Relaxed structures from a DFT study of these cases:
- ethanol adsorbed on amorphous MoO3 with 4.1 OH per nm² (a model of molybdenum's native oxide)
- the reaction OH* + EtOH → OEt* + H2O (EtOH = ethanol) on amorphous MoO3 with 4.1 OH per nm² (a model of molybdenum's native oxide)
- the reaction EtOH → OEt* + H* (by O-H scission; EtOH = ethanol) on amorphous MoO3 with 4.1 OH per nm² (a model of molybdenum's native oxide)

They can include metastable forms and reference structures, such as a clean host or a free molecule. Learned potentials proposed many of the starting structures, and made any amorphous part.

A slab (C2H12Mo24O76), relaxed in r2SCAN+rVV10 with the first 43 atoms held:
114
Lattice="13 0 0 -6.5 11.2583 0 0 0 30" pbc="T T F"
O -2.15 4.494 6
O -0.95 9.185 7.228
O 8.567 1.091 7.396
Mo -2.117 4.834 7.626
O -1.539 6.527 7.747
O 6.435 5.624 7.984
O 9.152 5.327 8.115
O -0.499 4.086 8.322
O 10.257 3.019 8.43
O 5.812 8.746 8.506
O 2.169 2.164 8.592
O 3.189 4.625 8.637
Mo -1.074 8.255 8.609
O 0.763 7.199 8.722
Mo 8.962 1.84 8.828
O 2.924 8.847 8.979
O 7.749 3.328 9.081
Mo 7.602 5.463 9.164
O -2.623 8.65 9.317
O 4.824 2.537 9.488
Mo 2.947 3.269 9.6
O 0.022 9.267 9.84
O 9.829 0.616 9.915
O -0.38 1.605 9.936
O 7.693 7.056 9.885
Mo 1.635 8.255 9.87
Mo -0.29 3.282 9.985
O -5.095 9.765 10.029
O 7.378 1.193 10.089
Mo 6.277 8.704 10.109
O -2.503 11.09 10.23
Mo 6.331 2.698 10.397
O 1.331 3.843 10.587
O 6.424 4.612 10.554
O -1.199 6.78 10.633
O 5.244 7.024 10.683
O 5.21 9.742 10.908
Mo -3.538 9.984 10.949
O 9.081 5.018 10.977
O -1.529 3.874 11.064
O 2.178 7.141 11.236
O 3.85 4.557 11.278
O 2.118 9.838 11.312
O 3.042 2.051 11.447
Mo 9.028 0.251 11.623
O 9.08 2.45 11.705
Mo 4.908 5.759 11.887
O -2.708 8.588 11.976
O 5.974 2.445 12.055
Mo 9.675 4.041 12.277
Mo -1.509 7.229 12.261
O -4.082 10.902 12.347
O 7.129 8.291 12.357
O 10.324 0.194 12.671
O 7.545 0.517 12.847
O 0.156 7.743 12.776
O -2.124 5.732 12.929
O 0.861 2.051 13.02
Mo 2.769 1.7 13.134
O 6.102 5.082 13.088
O 3.918 6.674 13.074
Mo 1.955 7.083 13.211
O 11.106 3.084 13.495
O 4.58 0.738 13.594
O 8.619 4.401 13.619
O 3.344 3.096 13.869
O 1.489 5.604 13.861
Mo 6.297 1.186 13.984
Mo 7.074 8.381 14.095
Mo -0.51 2.271 14.244
O -1.923 7.956 14.447
O 2.221 8.22 14.467
O 6.588 2.867 14.621
O 5.674 9.292 14.664
O 7.083 6.707 14.796
O -4.502 9.131 14.756
O 11.988 0.729 14.921
O 2.183 0.754 14.879
Mo 6.742 4.775 14.906
H -2.224 10.698 14.874
H 2.872 9.494 15.039
O 6.59 0.253 15.345
O 3.333 10.311 15.41
O 0.059 3.261 15.505
O 5.328 4.914 15.773
O -2.437 10.364 15.769
H -0.837 4.711 15.858
Mo -2.443 8.36 16.044
O -1.572 5.333 16.065
O 8.008 4.646 16.226
Mo 4.912 10.46 16.284
Mo -4.336 11.057 16.403
O 10.196 2.928 16.543
O -3.586 6.835 16.482
O -6.073 10.689 16.632
Mo 9.878 4.598 16.793
H 8.502 7.034 16.795
O -1.101 8.161 17.01
H 10.688 1.458 17.128
O 4.946 9.098 17.29
O 10.959 0.545 17.43
O -3.795 9.326 17.354
O 2.537 0.913 17.591
H 6.37 8.048 17.657
H -4.568 8.8 17.694
O 7.247 7.67 17.868
H 6.562 5.082 18.356
O 9.868 4.81 18.46
H 5.211 6.137 18.808
C 6.218 5.817 19.084
C 7.162 6.991 19.151
H 8.181 6.675 19.374
H 6.849 7.72 19.903
H 6.163 5.332 20.06

A slab (C2H12Mo24O76), relaxed in r2SCAN+rVV10 with the first 43 atoms held:
114
Lattice="13 0 0 -6.5 11.2583 0 0 0 30" pbc="T T F"
O -2.15 4.494 6
O -0.95 9.185 7.228
O 8.567 1.091 7.396
Mo -2.117 4.834 7.626
O -1.539 6.527 7.747
O 6.435 5.624 7.984
O 9.152 5.327 8.115
O -0.499 4.086 8.322
O 10.257 3.019 8.43
O 5.812 8.746 8.506
O 2.169 2.164 8.592
O 3.189 4.625 8.637
Mo -1.074 8.255 8.609
O 0.763 7.199 8.722
Mo 8.962 1.84 8.828
O 2.924 8.847 8.979
O 7.749 3.328 9.081
Mo 7.602 5.463 9.164
O -2.623 8.65 9.317
O 4.824 2.537 9.488
Mo 2.947 3.269 9.6
O 0.022 9.267 9.84
O 9.829 0.616 9.915
O -0.38 1.605 9.936
O 7.693 7.056 9.885
Mo 1.635 8.255 9.87
Mo -0.29 3.282 9.985
O -5.095 9.765 10.029
O 7.378 1.193 10.089
Mo 6.277 8.704 10.109
O -2.503 11.09 10.23
Mo 6.331 2.698 10.397
O 1.331 3.843 10.587
O 6.424 4.612 10.554
O -1.199 6.78 10.633
O 5.244 7.024 10.683
O 5.21 9.742 10.908
Mo -3.538 9.984 10.949
O 9.081 5.018 10.977
O -1.529 3.874 11.064
O 2.178 7.141 11.236
O 3.85 4.557 11.278
O 2.118 9.838 11.312
O 3.045 2.052 11.449
Mo 9.028 0.251 11.623
O 9.082 2.45 11.704
Mo 4.91 5.757 11.887
O -2.707 8.588 11.975
O 5.976 2.444 12.056
Mo 9.676 4.041 12.277
Mo -1.509 7.229 12.26
O 7.138 8.295 12.348
O -4.08 10.902 12.348
O 10.328 0.194 12.667
O 0.158 7.739 12.775
O 7.549 0.52 12.851
O -2.126 5.733 12.929
O 0.863 2.049 13.014
Mo 2.771 1.697 13.135
O 6.1 5.076 13.088
O 3.919 6.672 13.074
Mo 1.955 7.076 13.211
O 11.113 3.086 13.49
O 4.581 0.737 13.598
O 8.622 4.396 13.622
O 3.343 3.093 13.874
O 1.488 5.594 13.854
Mo 6.298 1.187 13.987
Mo 7.078 8.381 14.085
Mo -0.507 2.269 14.237
O -1.916 7.966 14.443
O 2.216 8.208 14.472
O 6.584 2.869 14.627
O 5.672 9.284 14.651
O 7.096 6.704 14.777
O -4.501 9.134 14.753
O 11.992 0.723 14.908
O 2.177 0.752 14.881
Mo 6.744 4.777 14.909
H -2.224 10.703 14.886
H 2.864 9.493 15.023
O 6.591 0.254 15.348
O 3.326 10.317 15.377
O 0.066 3.254 15.5
H -0.826 4.715 15.829
O 5.332 4.93 15.776
O -2.441 10.365 15.778
O -1.569 5.333 16.022
Mo -2.439 8.361 16.04
O 8.008 4.653 16.231
Mo 4.898 10.46 16.262
Mo -4.347 11.048 16.402
O 10.197 2.925 16.497
O -3.58 6.831 16.463
O -6.084 10.676 16.625
H 8.496 7.032 16.739
Mo 9.89 4.595 16.763
O -1.101 8.155 17.009
H 10.679 1.458 17.101
O 4.918 9.095 17.264
O 10.944 0.545 17.407
O -3.801 9.314 17.354
O 2.517 0.9 17.596
H 6.353 8.058 17.588
H -4.564 8.783 17.699
O 7.212 7.635 17.788
O 9.917 4.791 18.432
H 6.364 5.955 18.652
C 7.035 6.769 18.941
H 8.021 6.347 19.137
H 5.529 7.97 19.907
C 6.507 7.538 20.126
H 7.19 8.342 20.404
H 6.397 6.87 20.981

A slab (C2H12Mo24O76), relaxed in r2SCAN+rVV10 with the first 43 atoms held:
114
Lattice="13 0 0 -6.5 11.2583 0 0 0 30" pbc="T T F"
O -2.15 4.494 6
O -0.95 9.185 7.228
O 8.567 1.091 7.396
Mo -2.117 4.834 7.626
O -1.539 6.527 7.747
O 6.435 5.624 7.984
O 9.152 5.327 8.115
O -0.499 4.086 8.322
O 10.257 3.019 8.43
O 5.812 8.746 8.506
O 2.169 2.164 8.592
O 3.189 4.625 8.637
Mo -1.074 8.255 8.609
O 0.763 7.199 8.722
Mo 8.962 1.84 8.828
O 2.924 8.847 8.979
O 7.749 3.328 9.081
Mo 7.602 5.463 9.164
O -2.623 8.65 9.317
O 4.824 2.537 9.488
Mo 2.947 3.269 9.6
O 0.022 9.267 9.84
O 9.829 0.616 9.915
O -0.38 1.605 9.936
O 7.693 7.056 9.885
Mo 1.635 8.255 9.87
Mo -0.29 3.282 9.985
O -5.095 9.765 10.029
O 7.378 1.193 10.089
Mo 6.277 8.704 10.109
O -2.503 11.09 10.23
Mo 6.331 2.698 10.397
O 1.331 3.843 10.587
O 6.424 4.612 10.554
O -1.199 6.78 10.633
O 5.244 7.024 10.683
O 5.21 9.742 10.908
Mo -3.538 9.984 10.949
O 9.081 5.018 10.977
O -1.529 3.874 11.064
O 2.178 7.141 11.236
O 3.85 4.557 11.278
O 2.118 9.838 11.312
O 3.048 2.053 11.437
Mo 9.017 0.254 11.62
O 9.065 2.448 11.704
Mo 4.921 5.753 11.881
O -2.701 8.602 11.979
O 5.969 2.444 12.054
Mo 9.667 4.034 12.284
Mo -1.513 7.233 12.258
O -4.092 10.901 12.344
O 7.095 8.274 12.373
O 10.317 0.204 12.661
O 7.524 0.503 12.841
O 0.162 7.692 12.803
O -2.163 5.762 12.928
O 0.835 2.029 12.957
Mo 2.729 1.695 13.113
O 6.111 5.108 13.103
O 3.925 6.673 13.067
Mo 1.968 7.047 13.206
O 11.104 3.138 13.495
O 4.551 0.735 13.597
O 8.599 4.394 13.615
O 3.29 3.084 13.879
O 1.529 5.542 13.853
Mo 6.271 1.156 13.981
Mo 7.024 8.381 14.109
Mo -0.523 2.253 14.213
O -1.937 8.01 14.464
O 2.212 8.17 14.467
O 6.56 2.839 14.627
O 5.617 9.27 14.663
O -4.552 9.137 14.782
O 11.944 0.712 14.853
O 2.125 0.752 14.858
Mo 6.733 4.73 14.921
O 7.101 6.715 14.856
H -2.278 10.722 14.924
H 2.821 9.529 15.052
O 6.555 0.212 15.336
O 3.259 10.368 15.359
O 0.147 3.141 15.483
H 1.108 5.349 15.714
O 5.314 4.901 15.777
O -2.508 10.385 15.813
O -1.644 5.299 15.875
H 8.416 6.889 15.978
Mo -2.542 8.374 16.04
O 8.004 4.631 16.207
H -0.573 5.534 16.187
Mo 4.826 10.498 16.281
O -3.711 6.88 16.428
Mo -4.417 11.105 16.406
O 10.158 2.875 16.478
O 0.637 5.736 16.476
O -6.144 10.734 16.624
Mo 9.944 4.583 16.705
H 2.678 3.994 16.795
H 10.601 1.522 17.058
O -1.277 8.077 17.085
O 4.829 9.155 17.282
O 10.883 0.601 17.394
O -3.873 9.38 17.396
H 3.086 5.553 17.542
O 2.438 0.998 17.568
C 2.47 4.658 17.637
C 1.008 5.009 17.686
H 0.384 4.115 17.752
H -4.564 8.879 17.843
O 10.114 4.843 18.356
H 2.756 4.131 18.548
H 0.763 5.683 18.506

A slab (C2H12Mo24O76), relaxed in r2SCAN+rVV10 with the first 43 atoms held:
114
Lattice="13 0 0 -6.5 11.2583 0 0 0 30" pbc="T T F"
O -2.15 4.494 6
O -0.95 9.185 7.228
O 8.567 1.091 7.396
Mo -2.117 4.834 7.626
O -1.539 6.527 7.747
O 6.435 5.624 7.984
O 9.152 5.327 8.115
O -0.499 4.086 8.322
O 10.257 3.019 8.43
O 5.812 8.746 8.506
O 2.169 2.164 8.592
O 3.189 4.625 8.637
Mo -1.074 8.255 8.609
O 0.763 7.199 8.722
Mo 8.962 1.84 8.828
O 2.924 8.847 8.979
O 7.749 3.328 9.081
Mo 7.602 5.463 9.164
O -2.623 8.65 9.317
O 4.824 2.537 9.488
Mo 2.947 3.269 9.6
O 0.022 9.267 9.84
O 9.829 0.616 9.915
O -0.38 1.605 9.936
O 7.693 7.056 9.885
Mo 1.635 8.255 9.87
Mo -0.29 3.282 9.985
O -5.095 9.765 10.029
O 7.378 1.193 10.089
Mo 6.277 8.704 10.109
O -2.503 11.09 10.23
Mo 6.331 2.698 10.397
O 1.331 3.843 10.587
O 6.424 4.612 10.554
O -1.199 6.78 10.633
O 5.244 7.024 10.683
O 5.21 9.742 10.908
Mo -3.538 9.984 10.949
O 9.081 5.018 10.977
O -1.529 3.874 11.064
O 2.178 7.141 11.236
O 3.85 4.557 11.278
O 2.118 9.838 11.312
O 3.045 2.052 11.449
Mo 9.029 0.251 11.623
O 9.081 2.45 11.704
Mo 4.91 5.757 11.887
O -2.708 8.588 11.975
O 5.976 2.444 12.056
Mo 9.676 4.041 12.277
Mo -1.508 7.23 12.26
O 7.136 8.295 12.349
O -4.08 10.902 12.348
O 10.327 0.193 12.668
O 0.158 7.741 12.775
O 7.548 0.519 12.851
O -2.125 5.734 12.929
O 0.863 2.049 13.014
Mo 2.771 1.697 13.135
O 6.099 5.075 13.09
O 3.919 6.673 13.073
Mo 1.955 7.077 13.211
O 11.112 3.085 13.49
O 4.581 0.736 13.598
O 8.623 4.397 13.622
O 3.344 3.092 13.874
O 1.488 5.596 13.855
Mo 6.298 1.186 13.987
Mo 7.076 8.381 14.087
Mo -0.507 2.269 14.238
O -1.917 7.966 14.443
O 2.217 8.21 14.472
O 6.582 2.869 14.628
O 5.671 9.286 14.652
O 7.09 6.704 14.78
O -4.502 9.132 14.754
O 11.991 0.724 14.91
O 2.177 0.751 14.881
Mo 6.74 4.776 14.911
H -2.225 10.702 14.885
H 2.863 9.494 15.024
O 6.591 0.253 15.348
O 3.325 10.318 15.38
O 0.065 3.255 15.5
H -0.828 4.715 15.83
O 5.327 4.928 15.779
O -2.442 10.365 15.778
O -1.571 5.333 16.022
Mo -2.441 8.36 16.04
O 8.005 4.653 16.232
Mo 4.898 10.461 16.264
Mo -4.347 11.048 16.403
O 10.195 2.925 16.497
O -3.582 6.831 16.463
O -6.084 10.677 16.626
H 8.494 7.033 16.741
Mo 9.888 4.595 16.763
O -1.103 8.154 17.009
H 10.678 1.459 17.102
O 4.919 9.097 17.267
O 10.944 0.546 17.409
O -3.801 9.314 17.355
O 2.518 0.9 17.596
H 6.354 8.064 17.591
H -4.564 8.783 17.7
O 7.211 7.637 17.79
O 9.914 4.791 18.432
H 6.333 5.977 18.663
C 7.029 6.772 18.944
H 8.007 6.324 19.124
H 5.571 8.013 19.935
C 6.539 7.551 20.139
H 7.249 8.333 20.411
H 6.421 6.882 20.992

A slab (H6Mo24O75), relaxed in r2SCAN+rVV10 with the first 43 atoms held:
105
Lattice="13 0 0 -6.5 11.2583 0 0 0 30" pbc="T T F"
O -2.151 4.494 6
O -0.95 9.185 7.229
O 8.567 1.091 7.396
Mo -2.117 4.834 7.626
O -1.539 6.527 7.747
O 6.435 5.624 7.984
O 9.152 5.327 8.115
O -0.499 4.087 8.322
O 10.257 3.019 8.43
O 5.813 8.746 8.506
O 2.169 2.164 8.592
O 3.189 4.625 8.637
Mo -1.074 8.255 8.609
O 0.763 7.199 8.722
Mo 8.963 1.84 8.828
O 2.924 8.847 8.979
O 7.749 3.328 9.081
Mo 7.602 5.463 9.164
O -2.623 8.65 9.317
O 4.824 2.537 9.488
Mo 2.947 3.269 9.6
O 0.022 9.267 9.84
O 9.829 0.616 9.915
O -0.38 1.605 9.937
O 7.693 7.056 9.885
Mo 1.635 8.255 9.87
Mo -0.291 3.282 9.985
O -5.095 9.765 10.029
O 7.378 1.193 10.089
Mo 6.277 8.704 10.109
O -2.503 11.09 10.23
Mo 6.331 2.698 10.397
O 1.331 3.843 10.587
O 6.424 4.612 10.554
O -1.199 6.78 10.633
O 5.244 7.024 10.683
O 5.21 9.742 10.908
Mo -3.538 9.984 10.949
O 9.081 5.018 10.977
O -1.529 3.874 11.064
O 2.178 7.141 11.236
O 3.85 4.557 11.278
O 2.118 9.838 11.312
O 3.044 2.054 11.42
Mo 9.007 0.254 11.617
O 9.054 2.454 11.652
Mo 4.905 5.761 11.878
O -2.693 8.59 11.978
O 5.969 2.463 12.057
Mo 9.685 4.007 12.259
Mo -1.496 7.241 12.263
O 7.235 8.278 12.346
O -4.073 10.914 12.339
O 10.314 0.217 12.648
O 7.538 0.548 12.849
O 0.167 7.744 12.755
O 0.845 2.076 12.953
O -2.109 5.74 12.982
Mo 2.726 1.737 13.109
O 6.158 5.144 13.059
O 3.9 6.632 13.084
Mo 1.931 6.977 13.207
O 11.096 3.041 13.447
O 4.571 0.78 13.599
O 8.675 4.32 13.663
O 1.411 5.46 13.708
O 3.321 3.132 13.832
Mo 6.286 1.242 13.974
Mo 7.24 8.328 14.089
Mo -0.549 2.132 14.201
O -1.84 8.091 14.449
O 6.482 2.946 14.605
O 2.133 7.989 14.572
H -2.038 5.164 14.697
O 5.759 9.066 14.659
O -4.432 9.234 14.728
O 11.978 0.544 14.77
O 2.088 0.831 14.84
O 7.413 6.622 14.778
Mo 6.723 4.84 14.879
H -2.266 11.012 14.862
H 2.854 9.292 15.077
O 3.377 10.116 15.301
O 6.593 0.341 15.352
O -0.056 3.005 15.552
O -2.138 5.043 15.668
O 5.293 5.148 15.663
O -2.461 10.649 15.76
O 9.766 2.246 15.936
Mo -2.185 8.677 16.051
Mo 4.926 10.265 16.241
O 7.887 4.47 16.322
H -2.629 6.414 16.439
Mo -4.393 11.161 16.389
Mo 9.65 3.869 16.476
O -6.084 10.615 16.586
O -3.119 7.207 16.76
O -0.712 8.663 16.84
H 10.49 1.13 16.925
O 4.944 8.936 17.25
O 10.919 0.354 17.371
O -3.639 9.537 17.381
O 2.332 1.074 17.555
H -4.241 8.901 17.786
O 10.041 3.88 18.102

A slab (C2H10Mo24O75), relaxed in r2SCAN+rVV10 with the first 43 atoms held:
111
Lattice="13 0 0 -6.5 11.2583 0 0 0 30" pbc="T T F"
O -2.151 4.494 6
O -0.95 9.185 7.229
O 8.567 1.091 7.396
Mo -2.117 4.834 7.626
O -1.539 6.527 7.747
O 6.435 5.624 7.984
O 9.152 5.327 8.115
O -0.499 4.087 8.322
O 10.257 3.019 8.43
O 5.813 8.746 8.506
O 2.169 2.164 8.592
O 3.189 4.625 8.637
Mo -1.074 8.255 8.609
O 0.763 7.199 8.722
Mo 8.963 1.84 8.828
O 2.924 8.847 8.979
O 7.749 3.328 9.081
Mo 7.602 5.463 9.164
O -2.623 8.65 9.317
O 4.824 2.537 9.488
Mo 2.947 3.269 9.6
O 0.022 9.267 9.84
O 9.829 0.616 9.915
O -0.38 1.605 9.937
O 7.693 7.056 9.885
Mo 1.635 8.255 9.87
Mo -0.291 3.282 9.985
O -5.095 9.765 10.029
O 7.378 1.193 10.089
Mo 6.277 8.704 10.109
O -2.503 11.09 10.23
Mo 6.331 2.698 10.397
O 1.331 3.843 10.587
O 6.424 4.612 10.554
O -1.199 6.78 10.633
O 5.244 7.024 10.683
O 5.21 9.742 10.908
Mo -3.538 9.984 10.949
O 9.081 5.018 10.977
O -1.529 3.874 11.064
O 2.178 7.141 11.236
O 3.85 4.557 11.278
O 2.118 9.838 11.312
O 3.031 2.049 11.45
Mo 9.019 0.253 11.622
O 9.057 2.453 11.708
Mo 4.905 5.764 11.886
O -2.714 8.589 11.975
O 5.967 2.444 12.054
Mo 9.67 4.038 12.282
Mo -1.506 7.234 12.257
O 7.14 8.264 12.352
O -4.088 10.896 12.351
O 10.312 0.201 12.675
O 7.524 0.505 12.84
O 0.161 7.748 12.765
O -2.13 5.747 12.935
O 0.843 2.013 13.036
Mo 2.738 1.688 13.13
O 6.134 5.136 13.084
O 3.918 6.675 13.075
Mo 1.952 7.086 13.217
O 11.106 3.077 13.461
O 4.564 0.719 13.601
O 8.626 4.41 13.631
O 3.322 3.073 13.88
O 1.485 5.61 13.872
Mo 6.278 1.17 13.979
Mo 7.075 8.394 14.083
Mo -0.538 2.26 14.264
O -1.874 8 14.436
O 2.207 8.227 14.467
O 6.549 2.864 14.617
O 5.679 9.347 14.597
O -4.481 9.115 14.744
O 2.173 0.741 14.908
Mo 6.698 4.749 14.905
O 7.1 6.747 14.854
H -2.226 10.697 14.924
O 11.984 0.739 14.975
H 2.81 9.564 15.103
O 6.576 0.245 15.344
O 0.068 3.269 15.494
O 3.278 10.373 15.456
O 5.267 4.939 15.729
H -0.807 4.755 15.798
O -2.443 10.348 15.812
O -1.56 5.358 15.982
H 8.48 6.874 15.954
Mo -2.449 8.337 16.024
O 10.129 2.957 16.224
O 7.941 4.664 16.223
Mo 4.904 10.339 16.279
O -3.63 6.818 16.367
Mo -4.349 11.042 16.42
O -6.062 10.615 16.644
Mo 9.882 4.576 16.662
O -1.164 8.072 17.047
O 4.886 8.875 17.095
O -3.795 9.288 17.379
O 11.142 0.304 17.59
O 2.484 0.89 17.631
H -0.557 1.88 17.621
H -4.489 8.772 17.803
C 11.748 1.381 18.303
O 9.976 4.597 18.344
H 10.94 2.078 18.538
H 0.238 0.18 19.292
C 12.435 0.871 19.547
H -0.13 1.717 20.081
H 11.725 0.371 20.206

A slab (C2H12Mo24O76), relaxed in r2SCAN+rVV10 with the first 43 atoms held:
114
Lattice="13 0 0 -6.5 11.2583 0 0 0 30" pbc="T T F"
O -2.15 4.494 6
O -0.95 9.185 7.229
O 8.567 1.091 7.396
Mo -2.117 4.834 7.626
O -1.539 6.527 7.747
O 6.435 5.624 7.984
O 9.152 5.327 8.115
O -0.499 4.086 8.322
O 10.257 3.019 8.43
O 5.812 8.746 8.506
O 2.169 2.164 8.592
O 3.189 4.625 8.637
Mo -1.074 8.255 8.609
O 0.763 7.199 8.722
Mo 8.962 1.84 8.828
O 2.924 8.847 8.979
O 7.749 3.328 9.081
Mo 7.602 5.463 9.164
O -2.623 8.65 9.317
O 4.824 2.537 9.488
Mo 2.947 3.269 9.6
O 0.022 9.267 9.84
O 9.829 0.616 9.915
O -0.38 1.605 9.937
O 7.693 7.056 9.885
Mo 1.635 8.255 9.87
Mo -0.29 3.282 9.985
O -5.095 9.765 10.029
O 7.378 1.193 10.089
Mo 6.277 8.704 10.109
O -2.503 11.09 10.23
Mo 6.331 2.698 10.397
O 1.331 3.843 10.587
O 6.424 4.612 10.554
O -1.199 6.78 10.633
O 5.244 7.024 10.683
O 5.21 9.742 10.908
Mo -3.538 9.984 10.949
O 9.081 5.018 10.977
O -1.529 3.874 11.064
O 2.178 7.141 11.236
O 3.85 4.557 11.278
O 2.118 9.838 11.312
O 3.053 2.049 11.437
Mo 9.023 0.25 11.62
O 9.071 2.437 11.658
Mo 4.918 5.756 11.897
O -2.694 8.596 11.989
O 5.968 2.44 12.053
Mo 9.675 4.012 12.247
Mo -1.508 7.232 12.255
O -4.079 10.899 12.346
O 7.107 8.322 12.417
O 10.322 0.2 12.663
O 7.541 0.516 12.842
O 0.13 7.744 12.786
O 0.867 2.056 12.977
O -2.136 5.732 12.965
Mo 2.778 1.715 13.125
O 6.106 5.154 13.115
O 3.903 6.678 13.085
Mo 1.978 7.071 13.217
O 11.084 3.045 13.473
O 4.554 0.748 13.616
O 8.596 4.367 13.559
O 3.331 3.123 13.851
O 1.452 5.607 13.859
Mo 6.292 1.169 13.989
Mo -0.516 2.223 14.195
Mo 7.065 8.39 14.156
O -1.993 7.987 14.508
O 2.171 8.22 14.47
O 6.603 2.834 14.62
O 11.983 0.684 14.85
H -2.173 5.369 14.75
O -4.534 9.192 14.83
O 5.641 9.229 14.757
O 2.128 0.803 14.878
Mo 6.864 4.735 14.948
O 7.239 6.717 14.861
H -2.266 10.771 14.928
H 2.837 9.544 15.083
O 6.576 0.211 15.334
O 3.296 10.37 15.403
O -0.02 3.204 15.496
H -1.19 4.497 15.606
O -1.942 5.124 15.663
O 5.47 4.909 15.849
O -2.487 10.436 15.823
O 8.168 4.612 16.131
H 8.526 6.871 16.072
Mo -2.507 8.436 16.093
Mo 4.855 10.503 16.334
Mo -4.401 11.147 16.424
O -3.647 6.932 16.603
O -6.125 10.758 16.661
O -1.186 8.178 17.076
H -0.049 5.814 17.198
O 4.837 9.173 17.347
O 10.916 0.611 17.445
H 10.662 1.577 17.385
O -3.823 9.445 17.441
O 10.165 3.154 17.454
Mo 9.755 4.824 17.513
O 2.449 1.037 17.584
H -4.499 8.937 17.903
H -0.171 4.275 18.076
C -0.347 5.355 18.145
O -1.753 5.558 18.316
O 8.629 5.04 18.743
H 1.462 5.823 19.173
C 0.39 5.98 19.303
H 0.198 7.051 19.342
H 0.084 5.529 20.247
